Relaxed structures: amorphous Ge38Te39Se23

A learned potential made each cell by melting and quenching, and DFT then relaxed it at 0 K.

A cell of the glass, with its volume free (38 Ge, 23 Se and 39 Te atoms), relaxed in r2SCAN+rVV10:
100
Lattice="14.7399 0 0 0 14.7399 0 0 0 14.7399" pbc="T T T"
Te 2.534 11.968 0.047
Se 9.326 0.98 0.44
Se 5.673 2.683 0.825
Te 13.388 2.013 1.008
Ge 4.918 6.29 0.952
Te 6.003 12.884 1.154
Te 10.467 12.515 1.446
Se 10.4 4.561 1.49
Se 2.891 7.639 1.553
Se 10.689 8.497 1.98
Te 14.447 9.962 2.022
Ge 9.327 2.539 2.223
Te 2.612 0.563 2.273
Ge 2.278 10.647 2.54
Ge 8.158 12.854 2.604
Ge 6.967 3.001 2.796
Te 6.825 7.208 2.88
Ge 0.014 0.983 2.972
Te 13.475 5.562 3.072
Ge 10.39 10.551 3.133
Se 13.981 13.502 3.175
Ge 1.574 12.963 3.429
Te 3.708 4.288 3.689
Ge 2.742 6.675 3.712
Ge 11.876 7.477 3.788
Se 8.203 10.872 4.005
Se 10.249 1.463 4.127
Ge 6.24 4.973 4.12
Ge 13.321 9.403 4.252
Te 4.856 11.603 4.319
Te 6.094 1.113 4.378
Ge 8.411 14.624 4.422
Ge 0.508 6.424 4.781
Se 14.48 2.285 4.926
Ge 6.169 9.047 4.945
Se 11.77 10.992 5.031
Ge 2.473 9.913 5.326
Te 10.423 6.041 5.352
Se 3.832 7.794 5.554
Te 2.474 14.097 5.652
Te 0.042 8.629 6.231
Te 8.998 8.132 6.47
Ge 0.488 0.702 6.627
Te 7.181 4.96 6.57
Se 9.146 13.913 6.607
Te 0.543 4.873 6.849
Ge 3.083 3.367 6.938
Ge 4.686 11.744 6.942
Te 13.041 14.002 6.863
Te 6.068 2.47 7.422
Se 2.807 10.51 7.686
Te 6.799 10.433 7.799
Ge 7.522 12.956 8.123
Te 11.684 2.894 8.227
Te 5.118 13.996 8.22
Ge 1.84 6.7 8.424
Se 3.834 5.192 8.597
Te 1.578 1.84 8.764
Se 11.888 6.742 8.862
Ge 9.626 7.961 9.181
Ge 13.245 12.974 9.235
Te 11.611 10.935 9.347
Te 10.267 1.051 9.661
Te 8.508 5.513 9.735
Ge 10.975 4.729 9.922
Te 0.961 12.409 9.921
Te 5.837 2.643 10.208
Ge 13.581 7.9 10.321
Se 5.155 8.114 10.345
Se 8.476 13.057 10.284
Ge 3.312 3.553 10.432
Te 0.327 5.561 10.426
Ge 7.731 10.683 10.695
Ge 12.258 14.583 10.819
Se 14.009 1.265 11.564
Ge 0.888 14.242 11.725
Ge 5.965 6.251 11.822
Se 5.64 11.613 11.933
Ge 11.34 11.192 11.978
Te 12.039 3.886 12.184
Te 3.272 0.421 12.31
Ge 4.76 9.362 12.304
Ge 1.584 6.702 12.47
Se 6.687 0.431 12.592
Ge 12.617 7.491 12.67
Se 11.441 13.471 12.744
Te 2.203 9.273 12.829
Se 8.051 4.021 13.002
Te 3.541 4.993 12.952
Te 9.189 10.215 12.988
Se 10.301 7.099 13.438
Te 13.114 10.008 13.418
Ge 7.41 12.869 13.528
Ge 10.177 4.742 13.817
Te 6.279 8.033 13.995
Ge 7.45 1.98 14.124
Te 0.214 13.409 14.23
Te 14.483 6.582 14.346
Ge 1.842 0.854 14.488
Te 0.766 3.264 14.523

A cell of the glass, with its volume free (38 Ge, 23 Se and 39 Te atoms), relaxed in r2SCAN+rVV10:
100
Lattice="14.7344 0 0 0 14.7344 0 0 0 14.7344" pbc="T T T"
Se 8.369 1.39 0.105
Ge 4.313 0.548 0.175
Ge 4.625 6.358 0.245
Se 3.754 12.937 0.322
Se 2.705 9.265 0.374
Ge 1.428 13.133 0.621
Te 10.005 9.694 1.091
Te 0.665 0.812 1.32
Te 1.241 5.643 1.428
Ge 0.819 8.232 1.519
Ge 7.947 11.42 1.84
Te 12.682 3.153 1.894
Ge 8.381 0.396 2.3
Se 4.53 1.589 2.319
Ge 10.861 5.199 2.278
Te 12.984 11.455 2.333
Se 9.686 13.177 2.292
Te 6.645 5.639 2.685
Ge 0.721 12.192 2.756
Se 12.527 7.054 2.996
Ge 6.124 0.089 3.258
Te 5.081 12.442 3.311
Se 9.305 2.219 3.588
Ge 2.283 5.414 3.734
Ge 0.076 9.138 3.798
Te 0.898 14.574 3.939
Ge 11.395 9.15 3.999
Se 2.002 10.688 4.015
Ge 13.919 3.63 4.142
Ge 8.835 5.321 4.32
Se 1.559 3.228 4.359
Ge 4.679 5.778 4.401
Ge 12.939 14.584 4.409
Ge 13.422 5.905 4.941
Te 7.109 11.311 4.851
Te 9.049 7.993 5.063
Te 4.654 8.231 5.337
Te 1.03 7.085 5.436
Se 6.32 0.579 5.582
Ge 8.559 1.403 5.696
Te 12.91 2.068 6.004
Se 12.606 9.177 6.177
Se 10.029 14.34 6.186
Te 4.775 4.089 6.32
Te 13.45 12.73 6.303
Ge 7.322 4.814 6.487
Ge 8.262 12.842 6.603
Te 11.671 5.38 6.817
Ge 10.853 7.875 7.046
Se 3.094 13.595 7.033
Se 9.511 10.886 7.283
Te 1.56 10.111 7.644
Ge 0.958 12.641 7.584
Te 0.742 2.382 7.79
Te 8.525 2.862 7.817
Ge 5.414 7.895 7.802
Te 7.622 6.656 8.439
Se 5.48 10.195 8.386
Se 7.126 13.176 8.661
Ge 7.727 10.825 8.856
Se 3.657 6.877 9.028
Te 3.288 2.348 9.205
Se 14.373 6.994 9.181
Ge 3.113 14.508 9.259
Te 12.197 1.031 9.421
Ge 10.668 8.72 9.508
Ge 0.081 9.254 9.594
Ge 11.586 3.822 9.921
Te 12.587 10.546 10.05
Te 0.791 13.546 10.073
Ge 14.73 1.564 10.218
Se 8.658 9.561 10.63
Se 10.765 6.765 10.856
Ge 4.762 7.019 11.129
Te 4.672 13.533 11.118
Se 1.804 9.754 11.215
Te 6.853 5.388 11.333
Se 9.568 13.566 11.327
Te 6.278 1.071 11.395
Ge 13.194 6.954 11.384
Ge 11.018 0.6 11.711
Te 9.731 2.942 11.838
Te 13.555 4.282 11.852
Ge 4.416 3.193 11.996
Te 5.287 9.377 12.12
Te 2.889 6.048 12.702
Ge 1.586 8.428 13.171
Te 2.619 1.77 13.44
Te 11.027 10.829 13.525
Se 0.342 12.089 13.54
Ge 11.601 3.682 13.777
Ge 9.652 13.285 13.817
Ge 6.547 0.155 13.901
Te 6.168 4.283 13.898
Te 7.07 12.3 13.88
Te 12.323 0.347 14.025
Te 13.942 8.036 14.131
Te 6.539 8.221 14.263
Te 10.441 5.928 14.478
Ge 12.935 12.443 14.535

A cell of the glass, with its volume free (38 Ge, 23 Se and 39 Te atoms), relaxed in r2SCAN+rVV10:
100
Lattice="14.6297 0 0 0 14.6297 0 0 0 14.6297" pbc="T T T"
Te 3.208 3.591 0.186
Ge 8.176 14.37 0.251
Te 11.636 7.659 0.734
Ge 5.429 2.159 0.785
Te 4.449 7.343 0.793
Se 12.226 11.461 0.788
Ge 7.633 11.979 0.775
Ge 2.502 0.998 1.217
Ge 10.319 10.044 1.181
Te 5.066 11.718 1.207
Te 1.359 12.59 1.202
Ge 11.479 1.052 1.298
Te 10.751 3.855 1.277
Se 6.685 4.069 1.403
Ge 6.402 8.875 1.996
Te 2.18 8.267 2.101
Te 8.42 6.97 2.378
Se 4.617 0.818 2.527
Ge 8.545 3.049 2.471
Te 8.592 0.452 2.741
Te 14.219 4.93 2.805
Te 8.847 11.288 3.024
Se 0.966 1.69 3.077
Ge 12.812 7.164 3.072
Ge 0.668 13.995 3.309
Se 12.968 13.56 3.485
Se 3.497 4.591 3.551
Ge 1.754 6.218 3.677
Se 13.993 9.097 3.696
Te 5.334 11.913 3.958
Te 5.23 9.086 4.523
Ge 7.642 5.926 4.576
Se 8.36 3.634 4.782
Se 11.684 2.401 5.133
Te 5.066 5.9 5.14
Te 11.377 6.542 5.096
Ge 5.359 2.71 5.362
Ge 11.408 11.571 5.42
Te 2.048 13.382 5.418
Ge 12.656 0.226 5.456
Ge 13.375 4.547 5.636
Te 6.582 0.324 5.75
Ge 13.57 8.323 6.097
Se 1.208 2.589 6.249
Te 1.18 6.564 6.186
Se 10.838 13.752 6.435
Ge 0.29 0.375 6.551
Se 9.286 10.642 6.608
Te 13.888 11.272 6.865
Te 8.058 6.567 7.046
Ge 6.899 9.06 7.066
Se 4.913 3.67 7.625
Ge 11.288 2.202 7.684
Se 11.342 4.698 7.936
Ge 2.005 9.218 7.98
Te 5.285 11.585 7.984
Te 8.493 2.173 8.078
Ge 5.997 14.108 8.075
Te 4.393 7.858 8.324
Ge 1.303 2.477 8.633
Se 11.735 8.504 8.822
Ge 10.008 10.137 8.78
Se 0.084 0.416 8.922
Ge 3.714 2.355 9.138
Se 3.971 0.013 9.182
Ge 13.005 10.555 9.193
Se 0.436 4.496 9.537
Te 8.211 14.109 9.455
Te 2.265 11.391 9.757
Se 11.147 11.994 9.832
Te 0.629 7.848 9.932
Te 7.934 9.171 10.025
Ge 6.968 11.68 10.069
Ge 11.51 4.063 10.256
Ge 8.382 5.892 10.698
Te 9.01 2.975 10.789
Te 4.908 8.017 11.032
Ge 0.027 10.249 11.089
Se 4.256 3.412 11.206
Ge 3.698 10.286 11.641
Ge 0.298 3.802 11.833
Te 10.864 6.159 11.787
Te 12.773 2.335 11.916
Se 13.761 12.837 12.142
Ge 2.1 7.144 12.241
Te 5.503 12.044 12.251
Te 2.515 -0.001 12.437
Se 12.613 9.362 12.372
Ge 2.43 2.609 12.49
Ge 11.522 11.747 12.833
Ge 9.428 4.371 13.339
Te 7.569 6.291 13.26
Te 1.828 9.681 13.427
Te 14.619 5.808 13.455
Te 10.391 0.086 13.604
Se 6.512 0.963 13.644
Te 8.634 10.167 13.793
Ge 0.365 13.997 13.793
Te 13.926 1.605 14.592
Ge 13.606 9.48 14.61

A cell of the glass, with its volume free (38 Ge, 23 Se and 39 Te atoms), relaxed in r2SCAN+rVV10:
100
Lattice="14.7238 0 0 0 14.7238 0 0 0 14.7238" pbc="T T T"
Se 11.498 11.596 0.113
Se 0.371 1.551 0.199
Te 14.449 7.573 0.255
Ge 5.007 10.577 0.483
Te 7.894 8.844 0.624
Se 1.972 4.906 1.046
Te 12.034 4.336 1.127
Ge 2.599 2.374 1.17
Ge 6.748 6.653 1.265
Se 8.618 1.52 1.727
Te 0.402 11.026 1.686
Ge 10.789 0.429 1.77
Ge 1.797 8.573 1.755
Te 7.832 12.307 1.877
Ge 10.361 12.65 1.927
Te 11.373 8.267 2.156
Ge 2.58 12.406 2.214
Ge 14.347 0.233 2.3
Ge 13.321 6.466 2.301
Te 5.444 3.137 2.438
Te 8.361 5.086 2.604
Ge 3.721 5.127 2.668
Se 4.849 7.301 2.656
Ge 11.693 2.467 3.041
Te 4.445 10.92 3.208
Te 2.102 14.682 3.311
Ge 9.675 7.033 3.746
Se 11.047 11.299 3.803
Te 14.182 2.526 3.93
Ge 7.363 13.995 3.96
Te 0.372 6.538 4.406
Se 9.604 0.039 4.843
Ge 6.286 6.451 4.941
Se 3.311 4.55 4.971
Te 8.031 8.541 4.997
Te 10.23 3.215 5.1
Te 13.651 13.27 5.193
Te 5.216 1.051 5.434
Te 11.254 5.738 5.419
Ge 11.032 12.988 5.479
Te 13.719 8.611 5.573
Ge 14.193 0.929 6.075
Te 6.844 12.218 6.131
Ge 2.686 6.579 6.356
Se 4.808 8.004 6.492
Se 1.757 1.357 6.552
Te 2.83 12.152 6.617
Ge 4.555 3.164 6.941
Se 6.86 4.125 6.931
Ge 4.848 13.775 7.01
Se 10.517 11.872 7.538
Ge 14.013 7.709 8.016
Te 13.943 5.108 8.166
Ge 8.407 12.791 8.192
Se 3.122 5.207 8.353
Te 13.264 1.337 8.486
Ge 5.826 7.507 8.691
Se 1.335 8.68 8.743
Ge 1.521 12.985 8.718
Se 8.738 0.358 8.796
Ge 1.114 0.74 8.768
Se 14.105 11.872 8.754
Te 10.324 3.591 8.945
Te 11.862 8.844 8.9
Te 8.009 8.985 8.892
Ge 6.735 5.192 9.032
Ge 4.413 1.946 9.226
Se 4.954 14.248 9.342
Te 9.155 5.975 9.669
Ge 2.461 6.899 9.903
Te 7.192 11.382 10.042
Se 2.253 2.015 10.374
Ge 13.954 5.054 10.794
Te 4.504 8.229 10.792
Te 2.601 11.853 10.801
Te 5.75 3.567 10.859
Ge 0.032 11.427 11.009
Ge 9.607 0.232 11.053
Se 11.091 13.109 11.14
Ge 10.657 2.53 11.288
Ge 12.204 8.456 11.421
Te 13.346 2.65 11.782
Te 1.446 5.732 11.973
Se 12.18 6.13 11.957
Se 14.321 9.365 12.147
Te 10.03 9.144 12.587
Te 14.554 13.423 12.714
Te 7.691 14.561 12.773
Te 9.367 3.906 13.029
Ge 12.023 13.366 13.344
Te 3.85 1.924 13.527
Te 5.91 5.625 13.767
Ge 1.618 10.969 13.895
Se 11.562 0.785 14.221
Ge 8.002 1.996 14.171
Ge 14.393 3.843 14.367
Se 3.202 8.97 14.399
Ge 9.964 7.284 14.524
Te 3.502 12.899 14.541
Ge 5.823 3.146 14.579

A cell of the glass, with its volume free (38 Ge, 23 Se and 39 Te atoms), relaxed in r2SCAN+rVV10:
100
Lattice="14.6282 0 0 0 14.6282 0 0 0 14.6282" pbc="T T T"
Te 9.582 8.097 0.255
Te 11.513 3.114 0.351
Se 0.816 3.938 0.546
Te 13.713 9.389 0.599
Te 6.11 11.719 0.627
Ge 13.907 2.069 0.882
Te 8.452 0.238 1.157
Se 4.059 4.965 1.222
Ge 3.188 7.203 1.163
Te 4.27 0.64 1.629
Te 2.452 11.227 1.71
Se 7.939 5.003 1.791
Ge 6.575 2.17 1.936
Ge 14.453 12.362 1.951
Te 12.284 5.854 2.221
Te 5.365 8.432 2.179
Ge 0.149 5.165 2.436
Ge 4.448 12.769 2.409
Se 12.007 13.906 2.418
Ge 5.871 5.81 2.547
Se 1.24 7.381 2.608
Ge 13.373 1.27 3.319
Se 11.437 9.612 3.298
Te 1.101 14.492 3.343
Se 8.103 10.719 4.006
Ge 11.981 7.541 4.186
Ge 7.304 13.82 4.211
Se 0.692 3.908 4.35
Te 9.589 2.249 4.475
Te 13.715 10.925 4.542
Ge 11.905 12.801 4.539
Te 6.855 1.906 4.813
Ge 5.113 8.234 4.91
Te 4.943 12.735 4.96
Te 5.475 5.621 5.132
Ge 1.955 6.641 5.087
Se 10.081 6.419 5.17
Ge 13.138 4.582 5.399
Ge 9.86 11.625 5.377
Te 2.919 9.156 5.745
Ge 7.156 9.382 5.748
Te 0.878 12.886 5.664
Te 13.966 7.252 5.947
Ge 10.072 0.681 6.482
Te 3.3 1.595 6.516
Ge 9.135 8.135 6.494
Se 8.503 13.4 6.496
Te 12.536 14.444 6.494
Te 10.722 10.049 7.267
Te 13.728 3.186 7.648
Se 2.751 5.368 7.804
Se 6.544 10.473 7.798
Ge 2.962 13.861 7.916
Se 8.444 6.941 8.416
Te 14.167 11.275 8.368
Se 9.403 1.664 8.519
Ge 3.512 3.194 8.529
Te 6.081 3.818 9.068
Se 12.57 6.9 9.085
Se 5.077 14.434 9.064
Te 0.742 0.38 9.199
Te 2.52 11.121 9.206
Ge 7.081 8.671 9.288
Ge 13.994 4.939 9.499
Te 0.889 8.653 9.47
Se 4.908 7.743 9.631
Ge 1.567 6.107 9.751
Ge 11.405 1.623 9.965
Ge 14.126 12.981 10.301
Te 2.228 2.475 10.713
Ge 5.345 5.683 10.711
Te 11.531 13.473 10.736
Se 4.7 10.803 10.824
Ge 5.119 13.121 11.02
Ge 6.989 1.377 11.059
Se 8.063 9.672 11.236
Ge 11.967 7.183 11.359
Se 9.926 5.97 11.542
Se 11.894 9.554 11.635
Te 13.102 3.808 11.651
Te 9.488 2.268 11.83
Te 2.983 5.102 11.777
Te 7.566 13.373 11.826
Te 0.609 11.926 12.448
Ge 8.637 7.718 12.483
Ge 0.125 9.076 12.72
Se 3.727 13.983 12.748
Te 13.68 6.183 13.032
Te 6.458 6.354 13.067
Te 5.836 2.621 13.332
Ge 11.649 13.639 13.43
Se 0.21 1.005 13.548
Te 2.769 8.385 13.543
Ge 3.712 11.485 13.682
Ge 10.277 1.045 14.037
Ge 7.991 4.224 13.958
Ge 11.449 9.727 14.016
Ge 6.047 14.356 14.13
Ge 14.019 13.488 14.261
Te 10.029 11.834 14.38

A cell of the glass, with its volume free (38 Ge, 23 Se and 39 Te atoms), relaxed in r2SCAN+rVV10:
100
Lattice="14.4357 0 0 0 14.4357 0 0 0 14.4357" pbc="T T T"
Te 10.649 7.088 0.012
Ge 8.542 1.087 0.109
Se 12.035 1.053 0.133
Se 6.684 7.275 0.076
Ge 2.665 12.299 0.606
Te 0.601 4.034 0.672
Ge 2.683 2.472 1.053
Te 9.664 10.048 1.081
Te 2.95 7.839 1.207
Se 4.437 4.113 1.469
Te 0.11 12.583 1.772
Te 13.81 9.757 1.883
Te 7.005 12.943 2.105
Te 13.213 6.765 2.4
Ge 3.304 10.329 2.375
Ge 5.809 1.031 2.505
Ge 8.743 0.377 2.613
Te 3.132 0.542 2.719
Se 10.754 3.404 3.056
Se 5.508 9.844 3.092
Te 11.079 13.694 3.1
Se 9.501 6.957 3.428
Te 14.423 1.736 3.636
Se 6.998 4.651 3.68
Te 1.148 6.333 3.899
Ge 11.903 1.569 4.073
Ge 11.571 7.568 4.349
Ge 8.792 3.346 4.419
Te 1.893 10.359 4.61
Ge 5.713 7.917 4.718
Te 11.884 10.122 4.694
Se 8.259 1.097 4.908
Se 4.031 6.133 4.915
Ge 14.05 4.392 5.076
Te 7.799 11.599 5.212
Ge 7.906 6.449 5.25
Te 5.496 13.11 5.717
Se 2.589 0.261 6.046
Ge 3.786 11.184 6.239
Te 13.708 12.825 6.157
Ge 0.099 1.039 6.371
Se 11.781 1.681 6.466
Te 5.037 2.555 6.51
Ge 14.204 8.483 6.544
Te 12.32 6.443 6.592
Ge 11.043 13.572 6.608
Te 9.367 4.416 6.725
Se 1.186 3.682 6.909
Ge 3.859 4.971 7.131
Te 5.142 9.069 7.185
Ge 10.917 10.607 7.225
Ge 7.473 10.35 7.459
Te 9.257 8.479 7.708
Ge 7.049 3.583 7.773
Te 1.577 7.168 8.362
Ge 2.685 14.339 8.371
Te 13.038 9.749 8.645
Te 2.707 11.664 8.619
Te 6.04 5.76 8.715
Ge 14.422 4.972 8.758
Te 8.693 1.82 8.895
Ge 13.827 12.59 8.911
Te 7.25 12.205 9.308
Te 11.336 13.686 9.338
Te 0.497 0.835 9.362
Te 4.799 0.811 9.522
Se 11.945 6.605 10.358
Ge 9.843 11.444 10.352
Ge 5.012 11.111 10.545
Se 11.812 2.349 10.613
Ge 1.492 8.82 10.613
Te 1.828 4.102 10.747
Se 8.989 5.132 10.812
Se 7.92 1.267 11.298
Te 3.956 7.63 11.299
Te 8.49 8.848 11.296
Ge 11.22 4.529 11.418
Te 4.254 13.442 11.579
Ge 7.741 3.547 11.985
Se 5.433 4.153 12.018
Ge 10.9 8.057 11.99
Te 12.383 10.217 12.006
Se 13.942 13.608 12.19
Ge 13.146 1.418 12.443
Se 9.316 12.691 12.482
Te 0.196 7.202 12.556
Ge 0.762 2.779 12.788
Ge 2.518 5.759 12.85
Se 1.895 10.814 13.167
Se 2.636 1.404 13.354
Te 5.719 10.861 13.598
Ge 4.732 8.436 13.719
Ge 7.813 9.272 13.799
Ge 10.959 11.575 13.753
Te 11.775 4.571 13.909
Ge 5.755 3.241 14.187
Ge 0.941 8.994 14.326
Ge 12.804 13.237 14.302
Se 5.957 0.854 14.376
Se 8.142 3.713 14.413
